Relaxed structures from a DFT study of interstitial S at the 1/2⟨111⟩ screw dislocation in W (Im-3m)

They can include metastable forms and reference structures, such as a clean host or a free molecule. Learned potentials proposed many of the starting structures, and made any amorphous part.

The defect in the dipole's cell (SW693), relaxed in PBEsol with the first 486 atoms held:
694
Lattice="27.0911 -24.573 1.3645 27.0911 24.573 -1.3645 0 0 8.1959" pbc="T T T"
W 27.739 21.22 -1.048
W 14.846 12.286 -0.56
W 38.057 12.286 -0.622
W 18.725 10.058 -0.394
W 34.188 10.056 -0.444
W 18.725 14.513 -0.394
W 34.188 14.516 -0.444
W 18.73 5.598 -0.292
W 22.596 7.825 -0.271
W 30.321 7.82 -0.297
W 26.46 10.053 -0.285
W 22.595 12.285 -0.315
W 30.324 12.285 -0.341
W 26.46 14.517 -0.285
W 22.596 16.746 -0.27
W 30.321 16.75 -0.297
W 26.457 5.587 -0.202
W 26.457 18.983 -0.201
W 30.312 21.222 -0.164
W 18.73 1.13 -0.056
W 9.648 3.382 -0.082
W 22.593 3.359 -0.137
W 26.447 1.117 -0.048
W 26.448 23.455 -0.047
W 9.663 7.834 0.073
W 18.719 -3.354 0.215
W 14.889 -1.138 0.218
W 13.558 5.616 0.33
W 13.552 10.061 0.293
W 4.501 -1.111 0.377
W 36.767 14.515 0.355
W 14.84 -5.6 0.491
W 8.349 1.134 0.536
W 17.436 7.83 0.506
W 17.432 12.285 0.46
W 32.9 12.285 0.502
W 32.897 16.749 0.546
W 4.494 3.365 0.618
W 21.306 10.056 0.584
W 29.036 10.053 0.603
W 25.172 12.285 0.616
W 21.306 14.514 0.584
W 29.035 14.518 0.603
W 13.577 1.143 0.677
W 17.444 3.369 0.681
W 21.307 5.595 0.679
W 29.031 5.586 0.688
W 25.172 7.822 0.658
W 25.172 16.748 0.659
W 29.031 18.985 0.689
W 10.966 -7.831 0.756
W 10.956 -3.378 0.835
W 25.167 3.355 0.781
W 25.166 21.217 0.783
W 21.302 1.125 0.865
W 29.02 1.113 0.852
W 8.365 5.604 0.854
W 7.092 -5.594 1.009
W 29.011 -3.359 1.044
W 17.446 -1.116 1.026
W 25.157 -1.118 0.955
W 25.147 -18.984 1.107
W 25.147 -5.588 1.108
W 21.292 -3.351 1.072
W 12.257 3.415 1.137
W 12.257 7.837 1.137
W 32.874 -18.973 1.198
W 29.008 -16.746 1.177
W 25.144 -14.517 1.191
W 21.28 -12.286 1.248
W 29.009 -12.286 1.222
W 25.144 -10.054 1.192
W 21.283 -7.821 1.204
W 29.009 -7.825 1.177
W 7.067 -1.116 1.246
W 32.879 -14.514 1.3
W 32.879 -10.059 1.301
W 17.422 -5.593 1.263
W 16.141 10.059 1.327
W 35.477 12.286 1.317
W 17.416 -10.056 1.35
W 13.556 -3.378 1.437
W 3.211 1.126 1.408
W 16.149 5.603 1.419
W 35.476 16.746 1.351
W 13.547 -12.287 1.528
W 36.758 -12.287 1.467
W 13.547 -7.831 1.515
W 20.017 7.828 1.501
W 23.884 10.054 1.53
W 31.611 10.053 1.461
W 20.015 12.285 1.454
W 27.748 12.285 1.518
W 23.884 14.516 1.531
W 31.611 14.518 1.461
W 10.935 1.141 1.594
W 7.069 3.37 1.591
W 23.882 5.591 1.617
W 27.747 7.82 1.56
W 27.747 16.75 1.561
W 23.882 18.98 1.618
W 31.605 18.983 1.552
W 16.163 1.133 1.737
W 20.019 3.365 1.655
W 27.739 3.351 1.683
W 27.739 21.22 1.684
W 9.673 -5.6 1.781
W 23.876 1.121 1.778
W 27.728 -23.452 1.859
W 20.012 -1.111 1.896
W 27.729 -1.121 1.861
W 10.956 5.617 1.943
W 27.721 -18.98 2.021
W 27.722 -5.591 2.021
W 23.865 -3.352 1.955
W 23.857 -16.751 2.078
W 31.587 -16.744 2.137
W 27.72 -14.516 2.108
W 23.856 -12.286 2.12
W 27.72 -10.055 2.108
W 23.857 -7.821 2.079
W 31.587 -7.828 2.138
W 19.999 -5.588 2.088
W 5.793 -3.355 2.058
W 16.145 -3.365 2.138
W 9.624 -1.138 2.056
W 38.057 12.286 2.11
W 19.993 -14.518 2.177
W 31.589 -12.286 2.185
W 19.993 -10.054 2.177
W 1.929 -1.114 2.218
W 14.85 7.834 2.201
W 14.846 12.286 2.172
W 35.463 -14.513 2.311
W 16.127 -12.286 2.321
W 35.463 -10.06 2.311
W 16.128 -7.826 2.288
W 5.783 1.13 2.329
W 52.247 1.117 2.321
W 18.725 10.058 2.338
W 34.188 10.056 2.288
W 18.725 14.513 2.338
W 34.188 14.516 2.288
W 14.865 3.382 2.354
W 18.73 5.598 2.44
W 30.321 7.82 2.435
W 26.46 10.053 2.447
W 22.595 12.285 2.417
W 30.324 12.285 2.391
W 26.46 14.517 2.447
W 30.321 16.75 2.435
W 39.348 -12.287 2.501
W 12.256 -10.059 2.502
W 12.257 -5.603 2.502
W 12.258 -1.144 2.499
W 26.457 5.587 2.53
W 22.596 7.825 2.461
W 22.596 16.746 2.462
W 26.457 18.983 2.531
W 9.648 3.382 2.65
W 22.593 3.359 2.595
W 30.312 21.222 2.568
W 18.73 1.13 2.676
W 26.447 1.117 2.684
W 26.448 23.455 2.685
W 22.584 -1.114 2.787
W 9.663 7.834 2.805
W 26.437 -21.217 2.856
W 8.368 -3.366 2.867
W 18.719 -3.354 2.947
W 26.438 -3.355 2.857
W 30.297 -18.976 2.959
W 26.432 -16.749 2.979
W 22.568 -14.518 3.035
W 26.432 -12.285 3.023
W 22.568 -10.053 3.035
W 26.432 -7.823 2.98
W 22.573 -5.587 2.95
W 30.297 -5.596 2.959
W 14.889 -1.138 2.95
W 13.552 10.061 3.025
W 34.168 -16.743 3.132
W 30.298 -14.515 3.054
W 18.704 -12.286 3.137
W 30.298 -10.057 3.055
W 18.707 -7.823 3.093
W 4.501 -1.111 3.109
W 13.558 5.616 3.062
W 36.767 14.515 3.087
W 34.172 -12.286 3.178
W 14.84 -5.6 3.223
W 17.436 7.83 3.238
W 17.432 12.285 3.192
W 32.9 12.285 3.234
W 38.052 -14.512 3.345
W 14.837 -10.058 3.283
W 8.349 1.134 3.268
W 21.306 10.056 3.316
W 29.036 10.053 3.335
W 25.172 12.285 3.348
W 21.306 14.514 3.316
W 29.035 14.518 3.335
W 32.897 16.749 3.278
W 13.577 1.143 3.409
W 4.494 3.365 3.35
W 17.444 3.369 3.413
W 21.307 5.595 3.411
W 29.031 5.586 3.42
W 25.172 7.822 3.39
W 25.172 16.748 3.391
W 29.031 18.985 3.421
W 10.966 -7.831 3.488
W 25.167 3.355 3.513
W 25.166 21.217 3.515
W 10.956 -3.378 3.567
W 21.302 1.125 3.597
W 29.02 1.113 3.584
W 8.365 5.604 3.586
W 7.092 -5.594 3.741
W 25.157 -1.118 3.687
W 29.011 -21.213 3.774
W 25.147 -18.984 3.839
W 25.147 -5.588 3.84
W 21.292 -3.351 3.804
W 29.011 -3.359 3.776
W 17.446 -1.116 3.758
W 32.874 -18.973 3.93
W 29.008 -16.746 3.909
W 25.144 -14.517 3.923
W 25.144 -10.054 3.924
W 21.283 -7.821 3.936
W 29.009 -7.825 3.909
W 12.257 3.415 3.869
W 12.257 7.837 3.869
W 32.879 -14.514 4.032
W 21.28 -12.286 3.98
W 29.009 -12.286 3.954
W 32.879 -10.059 4.033
W 17.422 -5.593 3.995
W 7.067 -1.116 3.978
W 35.477 12.286 4.049
W 17.416 -10.056 4.082
W 3.211 1.126 4.14
W 16.141 10.059 4.059
W 35.476 16.746 4.083
W 36.758 -12.287 4.199
W 13.547 -7.831 4.247
W 13.556 -3.378 4.169
W 16.149 5.603 4.151
W 20.017 7.828 4.233
W 31.611 10.053 4.193
W 20.015 12.285 4.186
W 31.611 14.518 4.193
W 13.547 -12.287 4.26
W 10.935 1.141 4.326
W 7.069 3.37 4.323
W 23.882 5.591 4.349
W 27.747 7.82 4.292
W 23.884 10.054 4.262
W 27.748 12.285 4.25
W 23.884 14.516 4.263
W 27.747 16.75 4.293
W 31.605 18.983 4.283
W 20.019 3.365 4.387
W 27.739 3.351 4.415
W 23.882 18.98 4.35
W 27.739 21.22 4.416
W 9.673 -5.6 4.513
W 16.163 1.133 4.469
W 23.876 1.121 4.51
W 27.728 -23.452 4.591
W 20.012 -1.111 4.628
W 27.729 -1.121 4.593
W 23.865 -3.352 4.687
W 10.956 5.617 4.675
W 27.721 -18.98 4.753
W 23.857 -16.751 4.81
W 27.72 -14.516 4.84
W 27.72 -10.055 4.84
W 23.857 -7.821 4.811
W 19.999 -5.588 4.82
W 27.722 -5.591 4.753
W 5.793 -3.355 4.79
W 9.624 -1.138 4.788
W 38.057 12.286 4.842
W 31.587 -16.744 4.869
W 19.993 -14.518 4.909
W 23.856 -12.286 4.852
W 31.589 -12.286 4.917
W 19.993 -10.054 4.909
W 31.587 -7.828 4.87
W 16.145 -3.365 4.87
W 14.85 7.834 4.933
W 14.846 12.286 4.904
W 35.463 -14.513 5.043
W 35.463 -10.06 5.043
W 16.128 -7.827 5.02
W 1.929 -1.114 4.95
W 34.188 10.056 5.02
W 34.188 14.516 5.02
W 16.127 -12.286 5.053
W 5.783 1.13 5.061
W 52.247 1.117 5.053
W 14.865 3.382 5.086
W 18.725 10.058 5.07
W 22.595 12.285 5.149
W 30.324 12.285 5.123
W 18.725 14.513 5.07
W 39.348 -12.287 5.233
W 12.256 -10.059 5.234
W 12.257 -5.603 5.234
W 12.258 -1.144 5.231
W 18.73 5.598 5.172
W 22.596 7.825 5.193
W 30.321 7.82 5.167
W 26.46 10.053 5.179
W 26.46 14.517 5.179
W 22.596 16.746 5.194
W 30.321 16.75 5.167
W 22.593 3.359 5.327
W 26.457 5.587 5.262
W 26.457 18.983 5.263
W 30.312 21.222 5.3
W 18.73 1.13 5.408
W 26.447 1.117 5.416
W 9.648 3.382 5.382
W 26.448 23.455 5.417
W 22.584 -1.114 5.519
W 9.663 7.834 5.537
W 26.437 -21.217 5.588
W 8.368 -3.366 5.599
W 26.438 -3.355 5.589
W 30.297 -18.976 5.691
W 26.432 -16.749 5.711
W 26.432 -7.823 5.712
W 22.573 -5.587 5.682
W 30.297 -5.596 5.691
W 18.719 -3.354 5.679
W 14.889 -1.138 5.682
W 22.568 -14.518 5.767
W 30.298 -14.515 5.786
W 26.432 -12.285 5.755
W 22.568 -10.053 5.767
W 30.298 -10.057 5.786
W 18.707 -7.823 5.825
W 4.501 -1.111 5.841
W 13.558 5.616 5.794
W 13.552 10.061 5.757
W 36.767 14.515 5.819
W 34.168 -16.743 5.864
W 18.704 -12.286 5.869
W 34.172 -12.286 5.91
W 17.432 12.285 5.924
W 14.837 -10.058 6.015
W 14.84 -5.6 5.955
W 8.349 1.134 6
W 17.436 7.83 5.97
W 21.306 10.056 6.048
W 32.9 12.285 5.966
W 21.306 14.514 6.048
W 32.897 16.749 6.01
W 38.052 -14.512 6.077
W 13.577 1.143 6.141
W 4.494 3.365 6.082
W 17.444 3.369 6.145
W 21.307 5.595 6.143
W 25.172 7.822 6.122
W 29.036 10.053 6.067
W 25.172 12.285 6.08
W 29.035 14.518 6.067
W 25.172 16.748 6.123
W 10.966 -7.831 6.22
W 25.167 3.355 6.245
W 29.031 5.586 6.152
W 29.031 18.985 6.153
W 25.166 21.217 6.247
W 10.956 -3.378 6.299
W 21.302 1.125 6.329
W 29.02 1.113 6.316
W 8.365 5.604 6.318
W 25.157 -1.118 6.419
W 29.011 -21.213 6.506
W 7.092 -5.594 6.473
W 21.292 -3.351 6.536
W 29.011 -3.359 6.508
W 17.446 -1.116 6.49
W 25.147 -18.984 6.571
W 29.008 -16.746 6.641
W 29.009 -7.825 6.641
W 25.147 -5.588 6.572
W 12.257 3.415 6.601
W 12.257 7.837 6.601
W 32.874 -18.973 6.662
W 25.144 -14.517 6.655
W 21.28 -12.286 6.712
W 29.009 -12.286 6.686
W 25.144 -10.054 6.655
W 21.283 -7.821 6.668
W 17.422 -5.593 6.727
W 7.067 -1.116 6.71
W 32.879 -14.514 6.764
W 17.416 -10.056 6.814
W 32.879 -10.059 6.765
W 16.141 10.059 6.791
W 35.477 12.286 6.781
W 35.476 16.746 6.815
W 36.758 -12.287 6.931
W 13.556 -3.378 6.901
W 3.211 1.126 6.872
W 16.149 5.603 6.883
W 31.611 10.053 6.925
W 20.015 12.285 6.918
W 31.611 14.518 6.926
W 13.547 -12.287 6.992
W 13.547 -7.831 6.979
W 20.017 7.828 6.965
W 27.747 7.82 7.024
W 23.884 10.054 6.994
W 27.748 12.285 6.982
W 23.884 14.516 6.995
W 27.747 16.75 7.025
W 31.605 18.983 7.016
W 10.935 1.141 7.058
W 7.069 3.37 7.055
W 20.019 3.365 7.119
W 27.739 3.351 7.147
W 23.882 5.591 7.081
W 23.882 18.98 7.082
W 9.673 -5.6 7.245
W 16.163 1.133 7.201
W 23.876 1.121 7.242
W 27.728 -23.452 7.323
W 27.729 -1.121 7.325
W 23.865 -3.352 7.419
W 20.012 -1.111 7.36
W 10.956 5.617 7.407
W 27.721 -18.98 7.485
W 23.857 -16.751 7.542
W 23.857 -7.821 7.543
W 27.722 -5.591 7.485
W 5.793 -3.355 7.522
W 9.624 -1.138 7.52
W 31.587 -16.744 7.601
W 19.993 -14.518 7.641
W 27.72 -14.516 7.572
W 23.856 -12.286 7.584
W 31.589 -12.286 7.649
W 19.993 -10.054 7.641
W 27.72 -10.055 7.572
W 31.587 -7.828 7.602
W 19.999 -5.588 7.552
W 16.145 -3.365 7.602
W 1.929 -1.114 7.682
W 14.85 7.834 7.665
W 35.463 -14.513 7.775
W 16.127 -12.286 7.785
W 35.463 -10.06 7.775
W 16.128 -7.827 7.752
W 5.783 1.13 7.793
W 52.247 1.117 7.785
W 14.865 3.382 7.819
W 39.348 -12.287 7.966
W 12.256 -10.059 7.966
W 12.257 -5.603 7.966
W 12.258 -1.144 7.963
W 26.437 -21.217 8.32
W 8.368 -3.366 8.331
W 26.438 -3.355 8.321
W 22.584 -1.114 8.251
W 30.297 -18.976 8.423
W 26.432 -16.749 8.443
W 26.432 -7.823 8.444
W 22.573 -5.587 8.414
W 30.297 -5.596 8.423
W 22.568 -14.518 8.499
W 30.298 -14.515 8.518
W 26.432 -12.285 8.487
W 22.568 -10.053 8.499
W 30.298 -10.057 8.519
W 34.168 -16.743 8.596
W 18.704 -12.286 8.601
W 34.172 -12.286 8.642
W 18.707 -7.823 8.557
W 14.837 -10.058 8.748
W 38.052 -14.512 8.809
W 29.011 -21.213 9.238
W 30.306 3.351 -0.156
W 44.526 5.615 -0.095
W 34.159 -3.371 0.228
W 38.022 -1.148 0.234
S 40.633 0.363 0.225
W 40.643 3.379 0.178
W 40.636 7.834 0.182
W 47.112 -3.369 0.257
W 43.253 -1.141 0.259
W 50.969 -1.124 0.405
W 36.766 10.059 0.368
W 38.031 -5.634 0.544
W 47.128 1.111 0.518
W 36.745 5.616 0.482
W 38.049 -10.068 0.605
W 32.892 7.826 0.558
W 32.868 3.354 0.719
W 47.101 5.599 0.724
W 21.309 18.974 0.665
W 41.939 -7.849 0.8
W 41.951 -3.424 0.848
W 36.673 1.133 0.766
W 43.273 3.402 0.771
W 43.219 7.835 0.941
W 45.824 -5.606 1.036
W 32.869 -1.134 0.977
W 21.287 -16.747 1.205
W 32.872 -5.601 1.197
W 49.687 -3.364 1.216
W 39.344 5.607 1.207
W 39.347 10.062 1.152
W 36.737 -3.375 1.261
W 45.825 -1.136 1.266
W 16.141 14.506 1.316
W 17.416 -14.513 1.357
W 36.748 -7.841 1.423
W 49.683 1.112 1.413
W 35.47 7.833 1.378
W 20.02 16.741 1.489
W 40.641 -10.068 1.645
W 40.642 -5.64 1.637
W 35.426 3.372 1.565
W 45.837 3.37 1.58
W 31.598 5.59 1.565
W 39.113 1.237 1.653
W 42.113 1.256 1.696
W 44.529 -7.841 1.845
W 40.658 -1.312 1.788
W 31.583 1.11 1.76
W 35.44 -1.134 1.932
W 41.933 5.607 1.9
W 41.927 10.061 1.931
W 23.871 -21.22 1.953
W 31.583 -3.366 1.987
W 44.532 -3.377 1.979
W 35.449 -5.607 2.207
W 48.401 -1.132 2.212
W 38.054 7.837 2.162
W 39.323 -3.454 2.434
W 44.609 1.132 2.39
W 37.97 3.435 2.36
W 48.398 3.356 2.434
W 34.165 5.6 2.412
W 39.341 -7.851 2.475
W 34.145 1.112 2.647
W 30.306 3.351 2.576
W 44.521 5.606 2.636
W 43.239 -5.621 2.717
W 30.299 -1.128 2.779
W 22.579 -18.982 2.95
W 40.627 3.398 2.912
W 40.636 7.837 2.914
W 34.156 -3.373 2.959
W 47.115 -3.37 2.987
W 38.013 -1.155 2.963
W 43.266 -1.14 2.99
W 18.711 -16.741 3.1
W 34.166 -7.832 3.129
W 50.969 -1.124 3.137
W 36.766 10.06 3.101
W 36.739 5.623 3.218
W 38.049 -10.068 3.337
W 38.034 -5.633 3.275
W 47.131 1.112 3.252
W 32.892 7.827 3.291
W 21.309 18.974 3.396
W 41.939 -7.848 3.532
W 36.687 1.129 3.515
W 32.872 3.354 3.453
W 43.262 3.398 3.524
W 47.099 5.597 3.457
W 41.954 -3.425 3.595
W 32.87 -1.134 3.71
W 43.218 7.833 3.673
W 45.824 -5.605 3.768
W 21.287 -16.747 3.936
W 32.872 -5.601 3.93
W 49.686 -3.363 3.949
W 39.34 5.619 3.946
W 39.347 10.062 3.886
W 36.73 -3.387 3.996
W 45.837 -1.139 4.002
W 16.141 14.505 4.048
W 17.416 -14.512 4.088
W 49.684 1.112 4.147
W 35.469 7.834 4.113
W 36.749 -7.842 4.157
W 20.019 16.741 4.222
W 41.998 1.146 4.302
W 39.272 1.154 4.256
W 35.432 3.37 4.296
W 45.834 3.368 4.311
W 31.599 5.589 4.297
W 40.641 -10.068 4.377
W 40.64 -5.641 4.367
W 40.643 -1.21 4.41
W 31.583 1.109 4.489
W 44.53 -7.842 4.574
W 41.932 5.617 4.627
W 23.871 -21.22 4.685
W 31.583 -3.367 4.718
W 44.545 -3.385 4.704
W 35.432 -1.14 4.658
W 41.927 10.061 4.663
W 35.451 -5.606 4.938
W 48.399 -1.131 4.944
W 38.055 7.835 4.895
W 39.324 -3.435 5.143
W 44.576 1.12 5.097
W 38.007 3.397 5.066
W 34.169 5.597 5.144
W 39.341 -7.849 5.206
W 48.395 3.354 5.166
W 30.306 3.35 5.308
W 43.248 -5.638 5.449
W 34.137 1.112 5.38
W 44.528 5.615 5.369
W 30.3 -1.128 5.512
W 40.646 3.388 5.644
W 40.637 7.837 5.648
W 22.579 -18.982 5.681
W 34.156 -3.372 5.693
W 47.114 -3.371 5.722
W 43.261 -1.163 5.722
W 38.007 -1.149 5.698
W 18.711 -16.741 5.829
W 36.766 10.061 5.833
W 34.165 -7.833 5.861
W 50.97 -1.124 5.87
W 38.037 -5.627 6.008
W 47.118 1.111 5.984
W 36.749 5.607 5.95
W 32.892 7.826 6.023
W 38.049 -10.068 6.069
W 21.31 18.974 6.129
W 36.664 1.137 6.225
W 32.87 3.355 6.184
W 43.283 3.413 6.231
W 47.102 5.599 6.188
W 41.939 -7.854 6.264
W 41.969 -3.478 6.301
W 32.868 -1.135 6.442
W 43.218 7.836 6.404
W 45.826 -5.607 6.5
W 39.347 10.061 6.617
W 21.287 -16.746 6.668
W 32.873 -5.6 6.661
W 36.739 -3.384 6.723
W 49.686 -3.363 6.68
W 45.828 -1.132 6.729
W 39.339 5.604 6.671
W 17.416 -14.513 6.821
W 35.469 7.833 6.842
W 16.141 14.506 6.781
W 36.749 -7.842 6.887
W 49.684 1.113 6.877
W 39.177 1.218 6.878
W 42.131 1.182 6.913
W 40.628 -1.398 7.009
W 35.434 3.371 7.026
W 45.836 3.367 7.041
W 31.598 5.589 7.029
W 20.019 16.741 6.954
W 40.641 -10.069 7.109
W 40.639 -5.649 7.098
W 31.583 1.109 7.223
W 44.53 -7.84 7.309
W 23.871 -21.22 7.417
W 44.536 -3.375 7.442
W 35.446 -1.139 7.394
W 41.928 5.605 7.362
W 41.927 10.062 7.396
W 31.583 -3.367 7.451
W 38.054 7.835 7.626
W 35.45 -5.607 7.671
W 48.4 -1.131 7.675
W 44.58 1.126 7.848
W 38.006 3.396 7.812
W 39.34 -7.853 7.94
W 39.321 -3.454 7.895
W 48.397 3.355 7.899
W 34.169 5.598 7.876
W 34.137 1.111 8.112
W 43.245 -5.629 8.186
W 30.299 -1.127 8.244
W 22.579 -18.982 8.414
W 18.71 -16.741 8.563
W 34.166 -7.833 8.593
